Relaxed surfaces of SrBe3O4 (P-62c)

Miller indices refer to the conventional cell with roughly a = 4.6 Å, c = 8.9 Å. A slab's termination, or an adsorbate's site, needn't be the most stable one. Unless it was free, the lattice is the bulk crystal's, which may come from another functional.

A (10-11) slab (24 Be, 32 O and 8 Sr atoms), relaxed in r2SCAN:
64
Lattice="4.587 0 0 0 19.5243 0 0 0 22.6574" pbc="T T F"
O 1.535 3.999 7.635
Be 0.167 4.028 7.982
Sr 2.196 1.54 8.089
Sr 4.531 11.244 8.17
O 3.948 8.968 8.41
O 1.642 18.795 8.454
O 3.74 3.593 8.923
Be 2.517 9.211 8.861
O 1.368 13.232 8.855
Be 0.207 19.035 8.889
O 4.39 1.015 9.056
Be 2.228 4.198 9.136
O 2.155 10.716 9.109
Be 0.083 8.129 9.462
O 1.623 8.161 9.543
Be 0.139 13.854 9.476
Be 2.389 17.964 9.488
O 3.931 17.962 9.577
Be 2.156 12.206 9.778
Be 4.485 2.384 9.887
O 2.168 5.459 10.035
O 4.562 15.244 10.017
O 1.436 2.888 10.071
O 3.722 12.711 10.06
Be 2.325 6.989 10.461
Be 0.079 16.787 10.464
O 3.902 7.472 10.647
O 1.632 17.28 10.666
Sr 2.317 14.878 10.877
Sr 4.509 5.07 11.015
O 3.732 2.443 11.34
Be 2.195 2.459 11.321
O 1.439 12.232 11.317
Be 4.488 12.216 11.336
Sr 2.215 9.605 11.643
Sr 0.024 19.321 11.78
O 1.608 7.203 12.01
O 3.926 16.92 11.991
Be 0.032 7.686 12.196
Be 2.373 17.412 12.193
O 1.428 1.964 12.597
O 4.462 9.216 12.622
O 3.73 11.786 12.586
O 2.268 18.955 12.64
Be 2.192 12.291 12.77
Be 4.449 2.469 12.879
O 3.917 6.514 13.114
O 1.637 16.237 13.08
Be 2.432 0.821 13.181
Be 2.376 6.546 13.196
Be 0.096 16.235 13.17
O 4.449 3.959 13.548
Be 4.522 10.477 13.522
O 2.096 13.659 13.601
O 1.446 11.082 13.735
O 3.661 1.443 13.803
Be 0.224 5.464 13.796
Be 2.5 15.164 13.769
O 1.654 5.707 14.247
O 3.936 15.405 14.203
Sr 2.238 3.431 14.488
Sr 4.489 13.134 14.568
Be 2.46 10.647 14.676
O 3.828 10.676 15.023

A (10-11) slab with F added as an adsorbate (48 Be, 1 F, 64 O and 16 Sr atoms, net moment 1 μB), relaxed in r2SCAN with the first 68 atoms held:
129
Lattice="9.174 0 0 0 19.5243 0 0 0 22.6574" pbc="T T F"
O 1.535 3.999 6.385
O 6.122 3.999 6.385
Be 0.167 4.028 6.732
Be 4.754 4.028 6.732
Sr 2.196 1.54 6.839
Sr 6.783 1.54 6.839
Sr 4.531 11.244 6.92
Sr 9.118 11.244 6.92
O 3.948 8.968 7.16
O 8.535 8.968 7.16
O 1.642 18.795 7.204
O 6.229 18.795 7.204
Be 2.517 9.211 7.611
Be 7.104 9.211 7.611
O 1.368 13.232 7.605
O 5.955 13.232 7.605
Be 0.207 19.035 7.639
Be 4.794 19.035 7.639
O 3.74 3.593 7.673
O 8.327 3.593 7.673
O 4.39 1.015 7.806
O 8.977 1.015 7.806
Be 2.228 4.198 7.886
Be 6.815 4.198 7.886
O 2.155 10.716 7.859
O 6.742 10.716 7.859
Be 0.083 8.129 8.212
Be 4.67 8.129 8.212
Be 0.139 13.854 8.226
Be 4.726 13.854 8.226
Be 2.389 17.964 8.238
Be 6.976 17.964 8.238
O 1.623 8.161 8.293
O 6.21 8.161 8.293
O 3.931 17.962 8.327
O 8.518 17.962 8.327
Be 2.156 12.206 8.528
Be 6.743 12.206 8.528
Be 4.485 2.384 8.637
Be 9.072 2.384 8.637
O 1.436 2.888 8.821
O 6.023 2.888 8.821
O 2.168 5.459 8.785
O 6.755 5.459 8.785
O 3.722 12.711 8.81
O 8.309 12.711 8.81
O 4.562 15.244 8.767
O 9.149 15.244 8.767
Be 2.325 6.989 9.211
Be 6.912 6.989 9.211
Be 0.079 16.787 9.214
Be 4.666 16.787 9.214
O 3.902 7.472 9.397
O 8.489 7.472 9.397
O 1.632 17.28 9.416
O 6.219 17.28 9.416
Sr 2.317 14.878 9.627
Sr 6.904 14.878 9.627
Sr 4.509 5.07 9.765
Sr 9.096 5.07 9.765
O 3.732 2.443 10.09
O 8.319 2.443 10.09
Be 2.195 2.459 10.071
Be 6.782 2.459 10.071
O 1.439 12.232 10.067
Be 4.488 12.216 10.086
O 6.026 12.232 10.067
Be 9.075 12.216 10.086
Sr 2.159 9.629 10.437
Sr 6.857 9.621 10.388
Sr 0.024 19.314 10.535
Sr 4.617 19.321 10.523
O 3.933 16.922 10.745
O 8.511 16.921 10.737
O 1.609 7.204 10.76
O 6.196 7.21 10.761
Be 4.622 7.638 10.925
Be 0.033 7.684 10.95
Be 2.377 17.427 10.938
Be 6.962 17.404 10.948
O 6.014 1.966 11.348
O 4.439 9.188 11.34
O 3.745 11.761 11.338
O 8.302 11.795 11.337
O 1.428 1.976 11.351
O 9.045 9.221 11.368
O 2.281 18.977 11.363
O 6.854 18.951 11.396
Be 2.186 12.29 11.5
Be 6.768 12.31 11.546
Be 4.447 2.471 11.629
Be 9.033 2.471 11.629
O 6.238 16.222 11.835
O 1.635 16.291 11.842
Be 2.438 0.833 11.922
Be 7.018 0.819 11.931
O 3.917 6.517 11.861
Be 6.965 6.546 11.95
O 8.504 6.518 11.865
Be 0.096 16.22 11.908
Be 4.697 16.245 11.928
Be 2.372 6.551 11.95
Be 4.507 10.507 12.184
O 2.147 13.72 12.21
O 4.444 3.964 12.293
O 9.026 3.961 12.299
Be 9.134 10.502 12.275
O 1.459 11.116 12.444
O 6.62 13.642 12.39
Be 0.222 5.462 12.546
Be 4.81 5.461 12.548
O 5.994 11.063 12.509
Be 7.09 15.12 12.522
Be 2.512 15.211 12.485
O 8.246 1.445 12.553
O 3.66 1.453 12.559
O 8.543 15.338 12.908
O 1.655 5.7 12.99
O 6.24 5.705 12.992
O 3.934 15.45 12.98
Sr 2.235 3.426 13.247
Sr 6.824 3.424 13.244
Be 7.057 10.667 13.416
Sr 0.049 13.106 13.41
Sr 4.398 13.203 13.368
O 3.715 10.23 13.541
Be 2.369 10.936 13.644
O 8.424 10.677 13.756
F 2.331 12.062 14.663

A (10-11) slab with F added as an adsorbate (48 Be, 1 F, 64 O and 16 Sr atoms, net moment 0.9 μB), relaxed in r2SCAN with the first 68 atoms held:
129
Lattice="9.174 0 0 0 19.5243 0 0 0 22.6574" pbc="T T F"
O 1.535 3.999 6.385
O 6.122 3.999 6.385
Be 0.167 4.028 6.732
Be 4.754 4.028 6.732
Sr 2.196 1.54 6.839
Sr 6.783 1.54 6.839
Sr 4.531 11.244 6.92
Sr 9.118 11.244 6.92
O 3.948 8.968 7.16
O 8.535 8.968 7.16
O 1.642 18.795 7.204
O 6.229 18.795 7.204
Be 2.517 9.211 7.611
Be 7.104 9.211 7.611
O 1.368 13.232 7.605
O 5.955 13.232 7.605
Be 0.207 19.035 7.639
Be 4.794 19.035 7.639
O 3.74 3.593 7.673
O 8.327 3.593 7.673
O 4.39 1.015 7.806
O 8.977 1.015 7.806
Be 2.228 4.198 7.886
Be 6.815 4.198 7.886
O 2.155 10.716 7.859
O 6.742 10.716 7.859
Be 0.083 8.129 8.212
Be 4.67 8.129 8.212
Be 0.139 13.854 8.226
Be 4.726 13.854 8.226
Be 2.389 17.964 8.238
Be 6.976 17.964 8.238
O 1.623 8.161 8.293
O 6.21 8.161 8.293
O 3.931 17.962 8.327
O 8.518 17.962 8.327
Be 2.156 12.206 8.528
Be 6.743 12.206 8.528
Be 4.485 2.384 8.637
Be 9.072 2.384 8.637
O 1.436 2.888 8.821
O 6.023 2.888 8.821
O 2.168 5.459 8.785
O 6.755 5.459 8.785
O 3.722 12.711 8.81
O 8.309 12.711 8.81
O 4.562 15.244 8.767
O 9.149 15.244 8.767
Be 2.325 6.989 9.211
Be 6.912 6.989 9.211
Be 0.079 16.787 9.214
Be 4.666 16.787 9.214
O 3.902 7.472 9.397
O 8.489 7.472 9.397
O 1.632 17.28 9.416
O 6.219 17.28 9.416
Sr 2.317 14.878 9.627
Sr 6.904 14.878 9.627
Sr 4.509 5.07 9.765
Sr 9.096 5.07 9.765
O 3.732 2.443 10.09
O 8.319 2.443 10.09
Be 2.195 2.459 10.071
Be 6.782 2.459 10.071
O 1.439 12.232 10.067
Be 4.488 12.216 10.086
O 6.026 12.232 10.067
Be 9.075 12.216 10.086
Sr 2.131 9.631 10.416
Sr 6.919 9.64 10.431
Sr 0.018 19.306 10.542
Sr 4.606 19.31 10.534
O 3.925 16.908 10.746
O 8.509 16.913 10.739
O 1.617 7.182 10.753
O 6.205 7.209 10.765
Be 4.632 7.655 10.936
Be 2.369 17.399 10.948
Be 0.048 7.634 10.981
Be 6.956 17.395 10.951
O 1.429 1.953 11.344
O 6.014 1.958 11.345
O 3.743 11.731 11.319
O 8.253 11.951 11.296
O 4.43 9.177 11.391
O 2.265 18.942 11.393
O 6.844 18.94 11.394
O 9.07 9.121 11.517
Be 6.754 12.332 11.52
Be 4.447 2.461 11.626
Be 9.034 2.45 11.633
Be 2.184 12.233 11.558
O 8.506 6.45 11.848
O 1.632 16.223 11.824
O 6.224 16.222 11.837
Be 2.43 0.81 11.926
Be 7.011 0.807 11.927
O 3.926 6.508 11.862
Be 6.967 6.522 11.943
Be 0.086 16.18 11.897
Be 4.682 16.217 11.929
Be 2.379 6.546 11.958
Be 4.519 10.512 12.235
O 4.442 3.947 12.3
O 9.03 3.918 12.328
O 2.132 13.645 12.321
O 6.555 13.644 12.419
O 3.663 1.428 12.546
O 8.246 1.414 12.546
Be 0.231 5.415 12.549
O 6.061 11.028 12.456
O 1.513 11.067 12.524
Be 2.493 15.146 12.514
Be 7.055 15.111 12.533
Be 4.808 5.446 12.55
Be 0.275 9.94 12.798
O 8.52 15.299 12.885
O 1.667 5.657 12.967
O 6.241 5.684 12.988
O 3.922 15.404 12.972
Sr 2.241 3.399 13.259
Sr 6.824 3.408 13.252
Be 7.129 10.606 13.343
Sr 9.101 12.983 13.265
Sr 4.419 13.102 13.367
Be 2.393 10.237 13.481
O 3.823 10.608 13.687
F 1.537 9.042 13.765
O 8.436 10.544 13.874

A (10-11) slab (48 Be, 64 O and 16 Sr atoms), relaxed in r2SCAN with the first 68 atoms held:
128
Lattice="9.174 0 0 0 19.5243 0 0 0 22.6574" pbc="T T F"
O 1.535 3.999 6.385
O 6.122 3.999 6.385
Be 0.167 4.028 6.732
Be 4.754 4.028 6.732
Sr 2.196 1.54 6.839
Sr 6.783 1.54 6.839
Sr 4.531 11.244 6.92
Sr 9.118 11.244 6.92
O 3.948 8.968 7.16
O 8.535 8.968 7.16
O 1.642 18.795 7.204
O 6.229 18.795 7.204
Be 2.517 9.211 7.611
Be 7.104 9.211 7.611
O 1.368 13.232 7.605
O 5.955 13.232 7.605
Be 0.207 19.035 7.639
Be 4.794 19.035 7.639
O 3.74 3.593 7.673
O 8.327 3.593 7.673
O 4.39 1.015 7.806
O 8.977 1.015 7.806
Be 2.228 4.198 7.886
Be 6.815 4.198 7.886
O 2.155 10.716 7.859
O 6.742 10.716 7.859
Be 0.083 8.129 8.212
Be 4.67 8.129 8.212
Be 0.139 13.854 8.226
Be 4.726 13.854 8.226
Be 2.389 17.964 8.238
Be 6.976 17.964 8.238
O 1.623 8.161 8.293
O 6.21 8.161 8.293
O 3.931 17.962 8.327
O 8.518 17.962 8.327
Be 2.156 12.206 8.528
Be 6.743 12.206 8.528
Be 4.485 2.384 8.637
Be 9.072 2.384 8.637
O 1.436 2.888 8.821
O 6.023 2.888 8.821
O 2.168 5.459 8.785
O 6.755 5.459 8.785
O 3.722 12.711 8.81
O 8.309 12.711 8.81
O 4.562 15.244 8.767
O 9.149 15.244 8.767
Be 2.325 6.989 9.211
Be 6.912 6.989 9.211
Be 0.079 16.787 9.214
Be 4.666 16.787 9.214
O 3.902 7.472 9.397
O 8.489 7.472 9.397
O 1.632 17.28 9.416
O 6.219 17.28 9.416
Sr 2.317 14.878 9.627
Sr 6.904 14.878 9.627
Sr 4.509 5.07 9.765
Sr 9.096 5.07 9.765
O 3.732 2.443 10.09
O 8.319 2.443 10.09
Be 2.195 2.459 10.071
Be 6.782 2.459 10.071
O 1.439 12.232 10.067
Be 4.488 12.216 10.086
O 6.026 12.232 10.067
Be 9.075 12.216 10.086
Sr 2.215 9.604 10.391
Sr 6.803 9.604 10.391
Sr 0.022 19.323 10.529
Sr 4.609 19.322 10.529
O 3.925 16.921 10.741
O 8.512 16.921 10.741
O 1.608 7.203 10.76
O 6.195 7.202 10.76
Be 0.032 7.686 10.947
Be 4.619 7.686 10.947
Be 2.372 17.412 10.943
Be 6.959 17.412 10.943
O 1.427 1.966 11.347
O 6.014 1.966 11.347
O 3.73 11.787 11.336
O 8.316 11.787 11.336
O 4.462 9.216 11.372
O 9.049 9.217 11.371
O 2.266 18.956 11.388
O 6.853 18.956 11.389
Be 2.192 12.291 11.52
Be 6.779 12.291 11.52
Be 4.448 2.47 11.629
Be 9.035 2.47 11.629
O 1.637 16.237 11.83
O 6.225 16.237 11.829
Be 2.43 0.822 11.929
Be 7.017 0.822 11.929
Be 2.376 6.546 11.946
O 3.916 6.515 11.865
Be 6.963 6.546 11.946
O 8.503 6.515 11.865
Be 0.096 16.234 11.918
Be 4.683 16.234 11.918
O 4.447 3.959 12.298
O 9.034 3.959 12.298
Be 4.521 10.476 12.271
Be 9.109 10.477 12.272
O 2.097 13.66 12.349
O 6.683 13.659 12.35
Be 0.223 5.464 12.546
Be 4.81 5.464 12.546
O 1.446 11.082 12.484
O 6.033 11.082 12.485
Be 2.501 15.164 12.518
Be 7.087 15.163 12.518
O 3.659 1.443 12.552
O 8.246 1.443 12.552
O 1.653 5.707 12.998
O 6.24 5.707 12.997
O 3.937 15.404 12.952
O 8.523 15.404 12.952
Sr 2.238 3.432 13.238
Sr 6.825 3.432 13.238
Sr 4.49 13.133 13.319
Sr 9.077 13.135 13.318
Be 2.46 10.645 13.423
Be 7.049 10.645 13.423
O 3.827 10.674 13.771
O 8.416 10.674 13.771

A (10-11) slab (48 Be, 64 O and 16 Sr atoms), relaxed in HSE06+D4 with the first 68 atoms held:
128
Lattice="9.174 0 0 0 19.5243 0 0 0 22.6574" pbc="T T F"
O 1.535 3.999 6.385
O 6.122 3.999 6.385
Be 0.167 4.028 6.732
Be 4.754 4.028 6.732
Sr 2.196 1.54 6.839
Sr 6.783 1.54 6.839
Sr 4.531 11.244 6.92
Sr 9.118 11.244 6.92
O 3.948 8.968 7.16
O 8.535 8.968 7.16
O 1.642 18.795 7.204
O 6.229 18.795 7.204
Be 2.517 9.211 7.611
Be 7.104 9.211 7.611
O 1.368 13.232 7.605
O 5.955 13.232 7.605
Be 0.207 19.035 7.639
Be 4.794 19.035 7.639
O 3.74 3.593 7.673
O 8.327 3.593 7.673
O 4.39 1.015 7.806
O 8.977 1.015 7.806
Be 2.228 4.198 7.886
Be 6.815 4.198 7.886
O 2.155 10.716 7.859
O 6.742 10.716 7.859
Be 0.083 8.129 8.212
Be 4.67 8.129 8.212
Be 0.139 13.854 8.226
Be 4.726 13.854 8.226
Be 2.389 17.964 8.238
Be 6.976 17.964 8.238
O 1.623 8.161 8.293
O 6.21 8.161 8.293
O 3.931 17.962 8.327
O 8.518 17.962 8.327
Be 2.156 12.206 8.528
Be 6.743 12.206 8.528
Be 4.485 2.384 8.637
Be 9.072 2.384 8.637
O 1.436 2.888 8.821
O 6.023 2.888 8.821
O 2.168 5.459 8.785
O 6.755 5.459 8.785
O 3.722 12.711 8.81
O 8.309 12.711 8.81
O 4.562 15.244 8.767
O 9.149 15.244 8.767
Be 2.325 6.989 9.211
Be 6.912 6.989 9.211
Be 0.079 16.787 9.214
Be 4.666 16.787 9.214
O 3.902 7.472 9.397
O 8.489 7.472 9.397
O 1.632 17.28 9.416
O 6.219 17.28 9.416
Sr 2.317 14.878 9.627
Sr 6.904 14.878 9.627
Sr 4.509 5.07 9.765
Sr 9.096 5.07 9.765
O 3.732 2.443 10.09
O 8.319 2.443 10.09
Be 2.195 2.459 10.071
Be 6.782 2.459 10.071
O 1.439 12.232 10.067
Be 4.488 12.216 10.086
O 6.026 12.232 10.067
Be 9.075 12.216 10.086
Sr 2.214 9.596 10.387
Sr 6.801 9.596 10.387
Sr 0.023 19.314 10.531
Sr 4.61 19.314 10.531
O 3.927 16.926 10.734
O 8.514 16.926 10.734
O 1.611 7.21 10.752
O 6.198 7.21 10.752
Be 0.032 7.688 10.933
Be 4.619 7.688 10.933
Be 2.373 17.413 10.929
Be 6.96 17.413 10.929
O 1.427 1.961 11.335
O 6.014 1.961 11.335
O 3.73 11.787 11.326
O 8.317 11.787 11.326
O 4.461 9.218 11.352
O 9.048 9.218 11.352
O 2.268 18.957 11.37
O 6.855 18.957 11.37
Be 2.194 12.287 11.505
Be 6.781 12.287 11.505
Be 4.449 2.467 11.611
Be 9.036 2.467 11.611
O 3.919 6.512 11.848
O 8.506 6.512 11.848
O 1.64 16.232 11.812
O 6.227 16.232 11.812
Be 2.433 0.822 11.906
Be 7.02 0.822 11.906
Be 2.381 6.544 11.924
Be 6.968 6.544 11.924
Be 0.1 16.229 11.896
Be 4.687 16.229 11.896
O 4.453 3.958 12.275
O 9.04 3.958 12.275
Be 4.527 10.474 12.252
Be 9.114 10.474 12.252
O 2.097 13.655 12.331
O 6.684 13.655 12.331
O 3.656 1.445 12.532
O 8.243 1.445 12.532
Be 0.228 5.46 12.519
Be 4.815 5.46 12.519
O 1.451 11.076 12.461
O 6.038 11.076 12.461
Be 2.502 15.155 12.492
Be 7.089 15.155 12.492
O 3.938 15.389 12.912
O 8.525 15.389 12.912
O 1.657 5.697 12.96
O 6.244 5.697 12.96
Sr 2.246 3.436 13.196
Sr 6.833 3.436 13.196
Sr 4.491 13.134 13.28
Sr 9.078 13.134 13.28
Be 2.474 10.655 13.39
Be 7.061 10.655 13.39
O 3.834 10.68 13.744
O 8.421 10.68 13.744

A (10-11) slab with F added as an adsorbate (48 Be, 1 F, 64 O and 16 Sr atoms, net moment 1 μB), relaxed in HSE06+D4 with the first 68 atoms held:
129
Lattice="9.174 0 0 0 19.5243 0 0 0 22.6574" pbc="T T F"
O 1.535 3.999 6.385
O 6.122 3.999 6.385
Be 0.167 4.028 6.732
Be 4.754 4.028 6.732
Sr 2.196 1.54 6.839
Sr 6.783 1.54 6.839
Sr 4.531 11.244 6.92
Sr 9.118 11.244 6.92
O 3.948 8.968 7.16
O 8.535 8.968 7.16
O 1.642 18.795 7.204
O 6.229 18.795 7.204
Be 2.517 9.211 7.611
Be 7.104 9.211 7.611
O 1.368 13.232 7.605
O 5.955 13.232 7.605
Be 0.207 19.035 7.639
Be 4.794 19.035 7.639
O 3.74 3.593 7.673
O 8.327 3.593 7.673
O 4.39 1.015 7.806
O 8.977 1.015 7.806
Be 2.228 4.198 7.886
Be 6.815 4.198 7.886
O 2.155 10.716 7.859
O 6.742 10.716 7.859
Be 0.083 8.129 8.212
Be 4.67 8.129 8.212
Be 0.139 13.854 8.226
Be 4.726 13.854 8.226
Be 2.389 17.964 8.238
Be 6.976 17.964 8.238
O 1.623 8.161 8.293
O 6.21 8.161 8.293
O 3.931 17.962 8.327
O 8.518 17.962 8.327
Be 2.156 12.206 8.528
Be 6.743 12.206 8.528
Be 4.485 2.384 8.637
Be 9.072 2.384 8.637
O 1.436 2.888 8.821
O 6.023 2.888 8.821
O 2.168 5.459 8.785
O 6.755 5.459 8.785
O 3.722 12.711 8.81
O 8.309 12.711 8.81
O 4.562 15.244 8.767
O 9.149 15.244 8.767
Be 2.325 6.989 9.211
Be 6.912 6.989 9.211
Be 0.079 16.787 9.214
Be 4.666 16.787 9.214
O 3.902 7.472 9.397
O 8.489 7.472 9.397
O 1.632 17.28 9.416
O 6.219 17.28 9.416
Sr 2.317 14.878 9.627
Sr 6.904 14.878 9.627
Sr 4.509 5.07 9.765
Sr 9.096 5.07 9.765
O 3.732 2.443 10.09
O 8.319 2.443 10.09
Be 2.195 2.459 10.071
Be 6.782 2.459 10.071
O 1.439 12.232 10.067
Be 4.488 12.216 10.086
O 6.026 12.232 10.067
Be 9.075 12.216 10.086
Sr 6.894 9.619 10.402
Sr 2.14 9.625 10.451
Sr 0.026 19.31 10.534
Sr 4.619 19.319 10.52
O 3.934 16.931 10.735
O 8.512 16.928 10.729
O 1.61 7.209 10.757
O 6.201 7.224 10.763
Be 4.623 7.647 10.934
Be 0.038 7.678 10.946
Be 2.378 17.434 10.922
Be 6.963 17.41 10.931
O 1.427 1.973 11.339
O 6.014 1.963 11.336
O 4.443 9.21 11.303
O 3.749 11.779 11.346
O 8.301 11.788 11.326
O 2.285 18.983 11.339
O 9.057 9.217 11.379
O 6.857 18.957 11.372
Be 2.19 12.301 11.491
Be 6.771 12.315 11.524
Be 4.449 2.47 11.612
Be 9.035 2.468 11.612
O 6.239 16.228 11.82
O 1.636 16.299 11.826
Be 2.441 0.836 11.898
Be 7.021 0.821 11.907
Be 2.378 6.548 11.933
O 3.921 6.517 11.854
Be 6.97 6.544 11.932
O 8.507 6.511 11.851
Be 0.101 16.231 11.889
Be 4.7 16.258 11.908
Be 4.528 10.509 12.135
O 2.145 13.731 12.198
O 4.449 3.963 12.272
O 9.031 3.958 12.279
Be 9.142 10.5 12.274
O 1.461 11.13 12.439
O 6.641 13.653 12.356
O 8.243 1.446 12.533
O 3.657 1.456 12.539
Be 0.227 5.455 12.523
Be 4.814 5.457 12.526
O 5.99 11.082 12.508
Be 7.099 15.132 12.494
Be 2.513 15.222 12.462
O 8.548 15.344 12.879
O 3.933 15.461 12.949
O 1.658 5.69 12.958
O 6.244 5.693 12.96
Sr 2.245 3.43 13.208
Sr 6.832 3.428 13.204
Sr 0.036 13.12 13.349
Sr 4.42 13.242 13.323
Be 7.066 10.693 13.393
O 3.716 10.095 13.454
Be 2.414 10.897 13.583
O 8.426 10.696 13.744
F 2.513 11.986 14.622
